Relaxed structures from a DFT study of ZrCp(NMe2)3 adsorbed on bare Si(100), with buckled dimers (p(2×2))

They can include metastable forms and reference structures, such as a clean host or a free molecule. Learned potentials proposed many of the starting structures, and made any amorphous part.

A slab (C11H39N3Si56Zr), relaxed in r2SCAN+rVV10 with the first 32 atoms held:
110
Lattice="10.8715 0 0 0 10.8715 0 0 0 33" pbc="T T F"
H 0.814 0.797 5.007
H 6.227 0.815 5
H 1.92 1.904 5.007
H 7.338 1.927 5
H 3.515 3.532 5.007
H 8.969 3.509 5
H 4.622 4.638 5.007
H 10.08 4.62 5
H 6.25 6.233 5.007
H 0.791 6.251 5
H 7.356 7.339 5.007
H 1.903 7.362 5
H 3.533 8.945 5
H 8.951 8.968 5.007
H 4.644 10.056 5
H 10.057 10.074 5.007
Si 0 0 5.929
Si 5.436 0 5.929
Si 2.718 2.718 5.929
Si 8.154 2.718 5.929
Si 0 5.436 5.929
Si 5.436 5.436 5.929
Si 2.718 8.154 5.929
Si 8.154 8.154 5.929
Si 4.077 1.359 7.287
Si 9.513 1.359 7.287
Si 1.359 4.077 7.287
Si 6.795 4.077 7.287
Si 4.077 6.795 7.287
Si 9.513 6.795 7.287
Si 1.359 9.513 7.287
Si 6.795 9.513 7.287
Si 8.131 0.008 8.64
Si 5.464 2.674 8.648
Si 10.827 2.781 8.638
Si 2.709 5.431 8.648
Si 8.164 5.439 8.647
Si 0.044 8.094 8.638
Si 5.412 8.196 8.649
Si 2.739 10.865 8.639
Si 1.357 1.408 9.877
Si 4.075 4.037 9.935
Si 6.802 6.832 9.938
Si 9.515 9.469 9.877
Si 6.793 1.334 10.093
Si 9.494 4.122 10.099
Si 1.376 6.75 10.097
Si 4.08 9.539 10.088
Si 10.864 0.01 11.099
Si 5.438 5.434 11.208
Si 2.707 2.696 11.297
Si 8.175 8.173 11.297
Si 2.73 8.146 11.448
Si 5.431 0.002 11.541
Si 8.143 2.728 11.457
Si 0.001 5.436 11.557
Si 9.622 1.284 12.589
Si 1.251 9.602 12.564
Si 6.67 4.101 12.724
Si 4.194 6.764 12.715
Si 4.033 1.472 12.814
Si 1.302 3.882 12.846
Si 6.827 9.395 12.797
Si 9.574 6.987 12.858
Si 3.371 4.718 13.493
Si 7.502 6.147 13.498
Si 2.112 0.491 13.831
Si 8.746 10.366 13.803
Si 0.364 2.088 14.096
Si 4.992 3.209 14.148
Si 5.878 7.656 14.129
Si 10.503 8.825 14.067
H 2.317 8.681 15.022
H 6.799 1.104 15.111
H 8.28 2.076 15.122
H 3.928 9.398 15.188
N 8.564 0.024 15.582
C 7.757 1.262 15.623
C 2.915 9.376 15.61
N 2.318 10.731 15.588
H 4.269 0.683 15.729
H 6.775 9.795 15.932
H 8.272 8.883 16.199
C 3.314 0.727 16.263
H 2.992 1.767 16.274
H 1.017 7.783 16.283
C 7.799 9.859 16.316
Zr 10.859 10.82 16.466
H 2.986 9.011 16.639
H 7.535 1.551 16.654
H 10.387 7.019 16.786
H 9.451 2.794 16.86
H 1.22 2.944 16.862
C 0.316 7.705 17.103
H 3.484 0.379 17.283
H 7.753 10.105 17.38
C 10.104 2.182 17.457
C 0.636 2.266 17.464
N 10.641 9.002 17.494
H 0.828 7.242 17.96
C 9.72 1.172 18.373
C 1.125 1.299 18.366
H 9.11 7.938 18.458
H 8.705 0.886 18.611
H 2.156 1.12 18.619
C 9.83 8.74 18.674
C 0.022 0.636 18.941
H 9.257 9.603 18.998
H 10.443 8.393 19.52
H 0.087 10.727 19.678

A slab (C11H39N3Si56Zr), relaxed in r2SCAN+rVV10 with the first 32 atoms held:
110
Lattice="10.8715 0 0 0 10.8715 0 0 0 33" pbc="T T F"
H 0.814 0.797 5.007
H 6.227 0.815 5
H 1.92 1.904 5.007
H 7.338 1.927 5
H 3.515 3.532 5.007
H 8.969 3.509 5
H 4.622 4.638 5.007
H 10.08 4.62 5
H 6.25 6.233 5.007
H 0.791 6.251 5
H 7.356 7.339 5.007
H 1.903 7.362 5
H 3.533 8.945 5
H 8.951 8.968 5.007
H 4.644 10.056 5
H 10.057 10.074 5.007
Si 0 0 5.929
Si 5.436 0 5.929
Si 2.718 2.718 5.929
Si 8.154 2.718 5.929
Si 0 5.436 5.929
Si 5.436 5.436 5.929
Si 2.718 8.154 5.929
Si 8.154 8.154 5.929
Si 4.077 1.359 7.287
Si 9.513 1.359 7.287
Si 1.359 4.077 7.287
Si 6.795 4.077 7.287
Si 4.077 6.795 7.287
Si 9.513 6.795 7.287
Si 1.359 9.513 7.287
Si 6.795 9.513 7.287
Si 8.156 0.01 8.647
Si 5.498 2.673 8.637
Si 10.814 2.761 8.639
Si 8.15 5.427 8.649
Si 2.711 5.457 8.639
Si 0.043 8.129 8.649
Si 5.393 8.181 8.648
Si 2.727 10.847 8.641
Si 1.318 1.361 9.879
Si 4.126 4.075 9.876
Si 6.755 6.793 9.937
Si 9.548 9.518 9.936
Si 6.838 1.339 10.098
Si 9.471 4.094 10.096
Si 1.386 6.797 10.088
Si 4.053 9.509 10.096
Si 2.732 2.71 11.101
Si 8.153 8.154 11.211
Si 0.02 0.016 11.293
Si 5.412 5.425 11.296
Si 10.864 5.451 11.45
Si 2.721 8.145 11.543
Si 5.445 10.86 11.459
Si 8.152 2.72 11.551
Si 4.008 1.474 12.595
Si 1.457 3.978 12.562
Si 9.484 6.914 12.722
Si 6.819 9.387 12.727
Si 9.699 1.418 12.848
Si 6.6 4.021 12.839
Si 4.187 6.745 12.82
Si 1.24 9.541 12.797
Si 7.437 6.087 13.497
Si 8.868 10.216 13.497
Si 2.207 0.593 13.791
Si 3.216 4.818 13.84
Si 0.666 2.352 14.044
Si 4.824 3.077 14.112
Si 10.38 8.594 14.139
Si 5.925 7.707 14.151
H 4.782 0.168 15.128
H 1.173 6.526 15.074
H 3.822 9.549 15.098
H 0.489 4.883 15.169
N 2.725 0.428 15.578
N 2.573 5.008 15.59
C 1.202 5.573 15.617
C 3.972 10.502 15.621
H 3.306 6.987 15.798
H 1.656 9.51 16.015
H 0.703 0.109 16.154
H 4.48 5.742 16.2
C 3.427 6.007 16.273
C 1.69 10.557 16.336
H 10.354 1.645 16.352
Zr 2.585 2.699 16.456
H 0.901 5.767 16.649
H 4.264 10.271 16.647
H 9.641 3.215 16.689
H 5.572 1.494 16.817
C 10.305 2.435 17.094
H 5.445 4.122 17.076
H 3.14 6.101 17.322
N 0.746 2.98 17.424
H 1.898 10.586 17.41
C 4.888 2.022 17.459
C 4.805 3.419 17.583
H 9.828 2.032 18
C 3.888 1.454 18.277
H 10.595 4.576 18.333
H 3.695 0.402 18.414
C 3.766 3.719 18.496
C 0.529 3.864 18.561
H 1.41 4.447 18.815
H 3.49 4.704 18.835
C 3.201 2.502 18.928
H 0.21 3.308 19.456
H 2.388 2.383 19.624

A slab (C11H39N3Si56Zr), relaxed in r2SCAN+rVV10 with the first 32 atoms held:
110
Lattice="10.8715 0 0 0 10.8715 0 0 0 33" pbc="T T F"
H 0.814 0.797 5.007
H 6.227 0.815 5
H 1.92 1.904 5.007
H 7.338 1.927 5
H 3.515 3.532 5.007
H 8.969 3.509 5
H 4.622 4.638 5.007
H 10.08 4.62 5
H 6.25 6.233 5.007
H 0.791 6.251 5
H 7.356 7.339 5.007
H 1.903 7.362 5
H 3.533 8.945 5
H 8.951 8.968 5.007
H 4.644 10.056 5
H 10.057 10.074 5.007
Si 0 0 5.929
Si 5.436 0 5.929
Si 2.718 2.718 5.929
Si 8.154 2.718 5.929
Si 0 5.436 5.929
Si 5.436 5.436 5.929
Si 2.718 8.154 5.929
Si 8.154 8.154 5.929
Si 4.077 1.359 7.287
Si 9.513 1.359 7.287
Si 1.359 4.077 7.287
Si 6.795 4.077 7.287
Si 4.077 6.795 7.287
Si 9.513 6.795 7.287
Si 1.359 9.513 7.287
Si 6.795 9.513 7.287
Si 8.14 0.016 8.647
Si 5.482 2.665 8.641
Si 10.827 2.762 8.642
Si 2.697 5.449 8.639
Si 8.178 5.425 8.648
Si 0.016 8.118 8.648
Si 5.408 8.191 8.641
Si 2.738 10.866 8.644
Si 1.34 1.379 9.901
Si 4.099 4.056 9.884
Si 6.816 6.841 9.914
Si 9.496 9.492 9.931
Si 6.825 1.346 10.112
Si 9.493 4.082 10.107
Si 1.347 6.768 10.081
Si 4.08 9.534 10.086
Si 2.72 2.729 11.224
Si 5.528 5.37 11.156
Si 0.014 10.854 11.205
Si 8.174 8.137 11.315
Si 2.709 8.156 11.436
Si 8.166 2.705 11.54
Si 10.823 5.466 11.513
Si 5.457 10.862 11.52
Si 4.209 6.704 12.556
Si 9.675 1.264 12.725
Si 4.085 1.5 12.739
Si 1.31 3.94 12.734
Si 1.211 9.479 12.726
Si 6.743 4.184 12.761
Si 9.419 6.883 12.826
Si 6.87 9.437 12.862
Si 2.031 0.667 13.433
Si 3.381 4.704 13.39
Si 6.045 7.435 13.881
Si 8.843 10.249 13.939
Si 0.47 2.235 14.136
Si 4.998 3.224 14.086
Si 7.772 5.794 14.168
Si 10.509 8.506 14.206
H 3.772 9.196 14.607
H 6.993 1.468 14.728
H 3.233 7.518 14.77
H 8.65 2.041 14.994
C 3.792 8.321 15.26
C 7.837 1.447 15.42
N 5.185 7.89 15.528
N 8.287 0.047 15.649
H 4.439 5.94 15.916
H 8.674 8.247 16.02
H 3.275 8.541 16.195
H 10.149 0.84 16.292
H 5.315 1.668 16.262
H 3.515 10.622 16.332
H 7.545 1.926 16.352
C 5.09 6.685 16.39
H 6.072 6.234 16.522
Zr 6.561 9.552 16.451
C 9.416 0.094 16.617
H 9.919 10.001 16.663
H 8.497 6.69 16.777
C 5.309 0.85 16.974
C 8.556 7.76 17.008
C 4.355 10.693 17.003
H 4.662 6.949 17.361
H 9.05 0.377 17.609
H 9.483 7.98 17.552
N 7.387 8.242 17.712
C 6.219 0.626 18.035
C 4.665 9.825 18.084
H 7.068 1.241 18.291
H 4.114 8.942 18.372
C 5.806 10.344 18.732
H 7.215 6.471 18.802
C 7.187 7.556 18.963
H 6.221 7.803 19.401
H 6.297 9.932 19.598
H 7.977 7.8 19.685

A slab (C11H39N3Si56Zr), relaxed in r2SCAN+rVV10 with the first 32 atoms held:
110
Lattice="10.8715 0 0 0 10.8715 0 0 0 33" pbc="T T F"
H 0.814 0.797 5.007
H 6.227 0.815 5
H 1.92 1.904 5.007
H 7.338 1.927 5
H 3.515 3.532 5.007
H 8.969 3.509 5
H 4.622 4.638 5.007
H 10.08 4.62 5
H 6.25 6.233 5.007
H 0.791 6.251 5
H 7.356 7.339 5.007
H 1.903 7.362 5
H 3.533 8.945 5
H 8.951 8.968 5.007
H 4.644 10.056 5
H 10.057 10.074 5.007
Si 0 0 5.929
Si 5.436 0 5.929
Si 2.718 2.718 5.929
Si 8.154 2.718 5.929
Si 0 5.436 5.929
Si 5.436 5.436 5.929
Si 2.718 8.154 5.929
Si 8.154 8.154 5.929
Si 4.077 1.359 7.287
Si 9.513 1.359 7.287
Si 1.359 4.077 7.287
Si 6.795 4.077 7.287
Si 4.077 6.795 7.287
Si 9.513 6.795 7.287
Si 1.359 9.513 7.287
Si 6.795 9.513 7.287
Si 5.478 2.675 8.644
Si 10.839 2.744 8.636
Si 8.161 5.425 8.646
Si 2.708 5.452 8.646
Si 0.029 8.132 8.643
Si 5.4 8.194 8.644
Si 2.739 10.85 8.639
Si 8.136 0.016 8.65
Si 1.343 1.354 9.899
Si 4.093 4.052 9.908
Si 6.785 6.823 9.92
Si 9.527 9.512 9.927
Si 6.799 1.337 10.108
Si 9.491 4.07 10.071
Si 1.379 6.807 10.077
Si 4.075 9.533 10.097
Si 0.017 -0.001 11.248
Si 2.751 2.662 11.211
Si 5.436 5.432 11.241
Si 8.133 8.188 11.253
Si 0.004 5.429 11.425
Si 8.156 2.714 11.503
Si 2.717 8.174 11.5
Si 5.428 10.869 11.533
Si 9.59 1.275 12.746
Si 1.421 3.989 12.652
Si 9.481 6.846 12.705
Si 4.027 1.472 12.778
Si 6.653 4.064 12.774
Si 4.219 6.819 12.761
Si 6.814 9.391 12.792
Si 1.323 9.635 12.76
Si 3.474 4.741 13.45
Si 7.416 6.132 13.495
Si 0.604 2.151 13.882
Si 10.355 8.664 13.885
Si 8.639 10.337 13.937
Si 2.32 0.496 14.082
Si 4.993 3.134 14.195
Si 5.866 7.718 14.207
H 10.833 10.757 15.153
H 9.035 2.314 15.448
H 9.541 4.009 15.433
N 0.255 2.596 15.613
H 1.021 4.588 15.59
H 2.576 8.762 15.552
C 10.478 8.714 15.833
C 9.743 3.022 15.875
C 8.831 10.444 15.909
H 2.207 3.337 16.008
C 10.347 10.242 16.045
C 1.161 3.636 16.126
H 0.51 8.249 16.22
H 8.415 0.484 16.335
C 9.2 8.198 16.401
C 8.276 9.168 16.448
H 4.072 8.706 16.478
H 9.035 7.155 16.641
C 2.977 8.688 16.566
Zr 1.314 0.434 16.741
H 7.236 9.04 16.721
H 9.57 3.09 16.953
H 2.701 7.702 16.974
H 0.966 3.801 17.187
N 2.495 9.765 17.415
H 3.532 2.069 18.16
N 1.508 1.596 18.398
C 3.074 9.628 18.738
H 4.173 9.679 18.703
H 10.355 1.279 18.849
C 2.697 2.284 18.834
H 2.561 3.376 18.856
C 0.353 1.827 19.234
H 2.814 8.654 19.178
H 0.081 2.894 19.281
H 2.71 10.41 19.403
H 2.997 1.972 19.846
H 0.521 1.486 20.266
